Relaxed structures from a DFT study of the reaction O-H* + Zr(NMe2)4 → O-Zr(NMe2)3* + HNMe2 (first ligand exchange) on amorphous Ta2O5 with 4.7 OH per nm²

They can include metastable forms and reference structures, such as a clean host or a free molecule. Learned potentials proposed many of the starting structures, and made any amorphous part.

A slab (C6H29N3O66Ta24Zr), relaxed in r2SCAN+rVV10 with the first 49 atoms held:
129
Lattice="11.1278 0 0 -0.443 11.4116 0 0 0 32.5" pbc="T T F"
H 3.724 9.519 6
H 2.882 7.387 6.176
O 2.842 9.295 6.318
O 2.924 6.495 6.567
H 0.595 9.244 6.573
H 1.854 0.684 7.546
O 0.745 9.534 7.479
H 6.773 5.905 7.679
O 9.882 7.999 7.74
O 7.698 6.181 7.752
O 4.599 10.292 7.785
O 2.536 0.328 8.125
O 4.84 5.154 8.054
Ta 2.679 9.712 8.248
Ta 3.183 6.081 8.387
O 7.596 0.341 8.471
O 9.711 10.951 8.577
H 5.228 4.592 8.747
O 1.61 5.16 8.701
O 10.525 2.332 8.774
O 10.202 5.142 8.752
Ta 9.133 6.652 8.841
O 3.209 7.957 8.753
Ta 5.841 0.005 9.033
O 1.934 2.64 8.963
Ta 10.502 9.309 9.037
O 4.866 1.625 9.154
Ta 9.224 1.087 9.33
Ta 0.372 3.85 9.551
O 7.918 2.576 9.663
O 1.227 9.526 9.707
Ta 3.028 1.444 9.814
O 8.508 8.423 9.819
O 3.427 10.754 9.916
O -0.254 7.551 10.128
O 3.652 5.792 10.381
O 8.093 5.994 10.474
O 5.946 4.169 10.618
O 5.814 10.594 10.649
Ta 7.89 4.029 10.814
O 9.86 3.814 10.904
O 9.649 0.663 11.041
O 5.704 8.032 10.97
O 10.435 9.963 11.014
O 1.763 1.004 11.234
O 3.557 2.826 11.165
O 1.224 3.877 11.188
Ta 7.494 7.897 11.373
O 2.809 8.551 11.393
Ta 4.321 4.613 11.555
Ta 0.809 8.416 11.556
Ta 4.375 9.519 11.599
Ta -0.219 11.399 12.223
O 1.225 6.776 12.441
O 7.707 9.402 12.468
O 3.749 11.191 12.506
O -0.038 2.028 12.551
O 8.009 3.517 12.59
Ta 1.962 2.702 12.707
O 10.193 8.1 12.719
O 0.989 9.982 12.727
O 5.369 5.522 12.886
Ta 10.042 3.587 12.966
O 2.919 4.583 12.953
O 9.981 5.428 13.009
O 7.699 6.814 12.995
O 4.864 9.031 13.341
O 3.576 2.254 13.663
O 9.68 11.116 13.694
O 1.611 0.866 13.775
O 0.793 3.901 13.844
Ta 3.45 0.348 14.078
Ta 1.684 5.772 14.051
Ta 9.643 7.026 14.089
O 3.02 7.17 14.186
Ta 8.174 10.157 14.168
O 6.667 11.261 14.248
Ta 6.482 5.958 14.32
O 9.417 3.161 14.739
O 0.131 6.674 14.94
O 8.632 8.48 14.976
O 2.861 10.033 14.991
Ta 3.967 8.488 15.054
O 8.332 5.676 15.154
O 5.66 7.27 15.247
O 6.27 4.318 15.284
O 4.772 0.762 15.486
Ta 8.024 3.766 15.84
O 2.328 5.281 15.781
Ta 6.483 0.343 16.092
O 7.357 2.035 16.139
O 5.359 9.694 16.234
O 7.945 10.733 16.197
H 2.739 5.916 16.386
H 6.116 9.134 16.475
O 3.47 7.841 16.8
H 8.305 10.252 16.948
H 2.711 10.83 17.425
H 7.647 6.763 17.474
O 8.546 4.156 17.616
H 6.02 6.163 17.835
O 6.316 0.292 17.97
C 6.859 6.746 18.238
H 8.538 3.506 18.324
Zr 4.416 8.448 18.442
H 3.481 0.799 18.479
H 8.389 8.87 18.489
C 2.817 11.135 18.469
H 5.172 11.148 18.462
N 6.432 8.086 18.6
H 1.852 10.984 18.971
H 7.253 6.197 19.105
H 1.791 7.758 19.074
N 3.876 10.368 19.116
C 7.513 8.862 19.161
H 7.206 9.896 19.333
H 1.882 6.078 19.598
C 2.215 7.098 19.841
N 3.662 7.204 19.873
H 7.87 8.439 20.113
C 3.979 10.673 20.535
H 4.707 0.311 20.694
H 4.01 5.289 20.691
H 5.346 6.445 20.846
H 1.765 7.381 20.803
C 4.26 6.347 20.865
H 4.744 10.048 21.007
H 3.031 10.497 21.06
H 3.914 6.597 21.88
